Relaxed structures: Pm-3n W(111) on P63mc InN(0001)A

1 cell of W(111) on 4 of InN(0001)A, with [01-1] along [11-20]; the film is strained by −0.6% and −0.6% in the plane and +0.7% along its normal. The learned potential PET-MAD placed the film on the substrate, for up to three pairs of terminations. DFT then relaxed up to 6 Å on each side of the interface, with the rest of the substrate held and the rest of the film rigid, and the same atoms of each slab alone.

The interface (In32N32W32), relaxed in r2SCAN+rVV10:
96
Lattice="7.0808 0 0 -3.5404 6.1322 0 0 0 48" pbc="T T F"
In 5.3 1.017 6.741
N 5.31 1.019 8.932
N 1.77 1.018 9.146
N -0.001 4.084 9.141
N 3.542 4.084 9.146
In 0.01 2.048 9.608
In 3.529 2.047 9.612
In -1.77 5.106 9.554
In 1.77 5.094 9.61
N -0.009 2.038 11.809
N 3.55 2.038 11.812
N -1.771 5.11 11.795
N 1.77 5.12 11.811
In 1.77 1.017 12.429
In -0.004 4.089 12.429
In 3.544 4.089 12.429
In 5.311 1.021 12.46
N 1.77 1.022 14.618
N 5.311 1.022 14.618
N 0 4.088 14.618
N 3.54 4.088 14.618
In 0 2.044 15.312
In 3.54 2.044 15.312
In -1.77 5.11 15.312
In 1.77 5.11 15.312
N 0 2.044 17.479
N 3.54 2.044 17.479
N -1.77 5.11 17.479
N 1.77 5.11 17.479
In 1.77 1.022 18.173
In 5.311 1.022 18.173
In 0 4.088 18.173
In 3.54 4.088 18.173
N 1.77 1.022 20.341
N 5.311 1.022 20.341
N 0 4.088 20.341
N 3.54 4.088 20.341
In 0 2.044 21.035
In 3.54 2.044 21.035
In -1.77 5.11 21.035
In 1.77 5.11 21.035
N 0 2.044 23.202
N 3.54 2.044 23.202
N -1.77 5.11 23.202
N 1.77 5.11 23.202
In 1.77 1.022 23.896
In 5.311 1.022 23.896
In 0 4.088 23.896
In 3.54 4.088 23.896
N 1.807 0.989 26.049
N 5.319 1.062 26.042
N -0.054 4.141 26.109
N 3.502 4.053 26.134
In -0.009 2.082 26.713
In 1.745 5.159 26.719
In 3.566 2 26.809
In -1.848 5.111 26.826
N 1.789 5.492 28.842
In 1.305 1.456 28.977
N 3.67 1.754 29.125
N -2.129 5.364 29.117
In 3.11 3.984 29.72
In -0.059 4.893 29.825
W 5.558 1.042 29.991
N -1.014 2.894 30.09
W 3.265 1.503 31.175
W -2.469 5.81 31.225
W 0.572 2.527 31.427
W 5.133 3.243 31.923
W 6.047 0.598 32.62
W 2.455 3.804 32.696
W -0.151 5.408 32.684
W 1.599 1.23 33.486
W 4.297 1.732 34.12
W -0.203 3.297 34.137
W 4.251 4.783 34.148
W 1.597 5.304 34.868
W -0.182 1.222 35.61
W 2.487 2.755 35.605
W -1.052 5.83 35.604
W 5.136 3.268 36.336
W 4.249 0.713 37.088
W 0.712 3.777 37.087
W 3.369 5.316 37.088
W 1.596 1.226 37.805
W 6.039 1.783 38.518
W 3.396 3.231 38.517
W -1.106 4.792 38.518
W 1.597 5.316 39.182
W 3.324 1.162 40.016
W 0.792 2.754 40.02
W -2.857 5.899 40.015
W 5.137 3.274 40.752
W 5.737 0.75 41.261
W 2.655 4.032 41.266
W -0.045 5.048 41.264

The strained slab of Pm-3n W(111) alone (W32), relaxed in r2SCAN+rVV10:
32
Lattice="7.0808 0 0 -3.5404 6.1322 0 0 0 24" pbc="T T F"
W 1.569 5.329 6.723
W 3.275 1.424 7.337
W 0.568 2.612 7.341
W -2.654 5.806 7.336
W 5.114 3.284 7.909
W 6.029 0.685 8.621
W 2.411 3.791 8.619
W -0.173 5.368 8.618
W 1.575 1.236 9.461
W 4.255 1.753 10.13
W -0.213 3.304 10.134
W 4.216 4.789 10.133
W 1.575 5.325 10.861
W -0.196 1.223 11.586
W 2.446 2.777 11.589
W -1.071 5.844 11.584
W 5.114 3.281 12.317
W 4.226 0.726 13.069
W 0.69 3.79 13.069
W 3.347 5.329 13.069
W 1.574 1.239 13.786
W 6.017 1.796 14.499
W 3.374 3.244 14.498
W -1.128 4.805 14.499
W 1.575 5.329 15.163
W 3.302 1.175 15.997
W 0.77 2.767 16.001
W -2.879 5.912 15.996
W 5.115 3.287 16.733
W 5.715 0.763 17.242
W 2.633 4.045 17.247
W -0.067 5.06 17.245

The interface (In32N32W32), relaxed in r2SCAN+rVV10:
96
Lattice="7.0808 0 0 -3.5404 6.1322 0 0 0 48" pbc="T T F"
In 5.3 1.017 6.564
N 5.31 1.019 8.755
N 1.77 1.018 8.97
N -0.001 4.084 8.965
N 3.542 4.084 8.97
In 0.01 2.048 9.432
In 3.529 2.047 9.436
In -1.77 5.106 9.377
In 1.77 5.094 9.434
N -0.009 2.038 11.633
N 3.55 2.038 11.636
N -1.771 5.11 11.619
N 1.77 5.12 11.635
In 1.77 1.017 12.252
In 5.311 1.021 12.284
In -0.004 4.089 12.253
In 3.544 4.089 12.253
N 1.77 1.022 14.441
N 5.311 1.022 14.441
N 0 4.088 14.441
N 3.54 4.088 14.441
In 0 2.044 15.136
In 3.54 2.044 15.136
In -1.77 5.11 15.136
In 1.77 5.11 15.136
N 0 2.044 17.303
N 3.54 2.044 17.303
N -1.77 5.11 17.303
N 1.77 5.11 17.303
In 1.77 1.022 17.997
In 5.311 1.022 17.997
In 0 4.088 17.997
In 3.54 4.088 17.997
N 1.77 1.022 20.164
N 5.311 1.022 20.164
N 0 4.088 20.164
N 3.54 4.088 20.164
In 0 2.044 20.859
In 3.54 2.044 20.859
In -1.77 5.11 20.859
In 1.77 5.11 20.859
N 0 2.044 23.026
N 3.54 2.044 23.026
N -1.77 5.11 23.026
N 1.77 5.11 23.026
In 1.77 1.022 23.72
In 5.311 1.022 23.72
In 0 4.088 23.72
In 3.54 4.088 23.72
N 5.31 1.022 25.932
N 1.853 1.075 25.898
N 0.004 3.991 25.898
N 3.453 4.134 25.898
In -1.77 5.111 26.341
In 0.037 1.947 26.625
In 3.606 2.126 26.627
In 1.667 5.127 26.627
N -1.77 5.11 28.418
N 0.186 1.664 28.844
N 3.773 2.395 28.847
N 1.351 5.136 28.847
In 2.274 0.777 29.384
In -0.464 3.773 29.383
In 3.501 4.648 29.384
W -0.166 1.338 30.735
W 4.236 2.254 30.739
W 1.238 5.602 30.74
W 1.77 3.065 31.582
W 2.734 0.429 32.229
W -0.992 3.555 32.228
W 3.577 5.219 32.228
W 5.314 1.025 33.05
W 0.919 1.544 33.665
W 3.52 3.092 33.662
W 0.876 4.57 33.666
W -1.767 5.113 34.403
W 2.658 5.612 35.149
W 3.535 1.031 35.153
W -0.874 2.563 35.151
W 1.772 3.069 35.887
W 0.89 0.514 36.621
W 4.426 3.579 36.621
W 0.005 5.11 36.621
W 5.313 1.026 37.335
W 2.667 1.56 38.069
W 0.019 3.048 38.067
W 2.633 4.595 38.066
W -1.767 5.116 38.74
W -0.022 0.979 39.573
W 4.484 2.559 39.576
W 0.864 5.671 39.569
W 1.776 3.071 40.287
W 2.465 0.516 40.883
W -0.778 3.757 40.884
W 3.642 4.939 40.879
W 5.312 1.027 41.449

The strained slab of Pm-3n W(111) alone (W32), relaxed in r2SCAN+rVV10:
32
Lattice="7.0808 0 0 -3.5404 6.1322 0 0 0 24" pbc="T T F"
W -0.134 1.313 6.751
W 4.234 2.308 6.757
W 1.201 5.583 6.754
W 1.766 3.066 7.289
W 2.676 0.445 7.98
W -0.954 3.593 7.986
W 3.584 5.167 7.983
W 5.309 1.024 8.822
W 0.926 1.534 9.493
W 3.52 3.103 9.49
W 0.861 4.566 9.493
W -1.77 5.113 10.205
W 3.533 1.025 10.947
W -0.883 2.564 10.945
W 2.659 5.618 10.942
W 1.77 3.069 11.689
W 0.887 0.514 12.421
W 4.423 3.579 12.421
W 0.002 5.11 12.421
W 5.31 1.026 13.135
W 2.664 1.56 13.869
W 0.016 3.048 13.867
W 2.63 4.596 13.866
W -1.77 5.116 14.54
W -0.025 0.98 15.373
W 4.481 2.559 15.376
W 0.861 5.671 15.37
W 1.773 3.071 16.087
W 2.462 0.516 16.683
W -0.781 3.758 16.684
W 3.639 4.939 16.679
W 5.309 1.027 17.249

The interface (In32N32W32), relaxed in r2SCAN+rVV10:
96
Lattice="7.0808 0 0 -3.5404 6.1322 0 0 0 48" pbc="T T F"
N 3.545 2.076 7.378
N -1.799 5.09 7.382
N 1.802 5.083 7.386
In 1.969 0.907 7.999
In 5.117 0.903 7.996
In 3.544 4.084 7.961
In -0.001 4.304 7.998
N 1.759 1.03 10.155
N 5.324 1.029 10.152
N 0 4.071 10.154
N 3.54 4.085 10.182
In 3.541 2.064 10.835
In -1.789 5.098 10.833
In 1.789 5.098 10.833
In 0 2.042 10.852
N 0 2.044 13.001
N 3.54 2.044 13.001
N -1.77 5.11 13.001
N 1.77 5.11 13.001
In 1.77 1.022 13.695
In 5.311 1.022 13.695
In 0 4.088 13.695
In 3.54 4.088 13.695
N 1.77 1.022 15.863
N 5.311 1.022 15.863
N 0 4.088 15.863
N 3.54 4.088 15.863
In 0 2.044 16.557
In 3.54 2.044 16.557
In -1.77 5.11 16.557
In 1.77 5.11 16.557
N 0 2.044 18.724
N 3.54 2.044 18.724
N -1.77 5.11 18.724
N 1.77 5.11 18.724
In 1.77 1.022 19.418
In 5.311 1.022 19.418
In 0 4.088 19.418
In 3.54 4.088 19.418
N 1.77 1.022 21.586
N 5.311 1.022 21.586
N 0 4.088 21.586
N 3.54 4.088 21.586
In 0 2.044 22.28
In 3.54 2.044 22.28
In -1.77 5.11 22.28
In 1.77 5.11 22.28
N 0.003 2.043 24.468
N 3.555 2.097 24.456
N -1.82 5.093 24.456
N 1.813 5.072 24.456
In 1.813 1.012 25.073
In 5.285 0.991 25.073
In -0.01 4.127 25.075
In 3.543 4.088 25.272
N 1.842 1.023 27.202
N 5.282 0.96 27.201
N -0.032 4.144 27.204
In 0.004 2.042 27.549
N 3.546 4.088 27.83
In 3.56 1.779 28.258
In 1.538 5.228 28.263
In -1.544 5.255 28.264
N -0.003 2.041 29.665
W 3.543 4.085 29.841
W 0.916 0.538 30.67
W 5.318 1.996 30.676
W 0.835 3.588 30.677
W 3.538 0.001 31.058
W 2.661 2.562 32.04
W -1.782 4.088 32.041
W 2.657 5.612 32.04
W 0.001 2.044 32.854
W 1.794 0.015 33.487
W 4.424 1.502 33.487
W 0.858 4.616 33.49
W 3.541 4.089 34.206
W 6.206 0.498 34.971
W 1.785 2.059 34.97
W -0.899 3.58 34.968
W 3.542 0.003 35.688
W 4.432 2.556 36.44
W 1.771 4.088 36.44
W -2.655 5.625 36.44
W 0.004 2.047 37.157
W 5.281 0.037 37.87
W 2.64 1.49 37.869
W -0.833 4.609 37.87
W 3.546 4.091 38.534
W 0.812 0.518 39.368
W 5.364 2.107 39.367
W 0.925 3.507 39.372
W 3.547 0.004 40.104
W 2.963 2.533 40.618
W -1.879 4.355 40.614
W 2.492 5.379 40.616
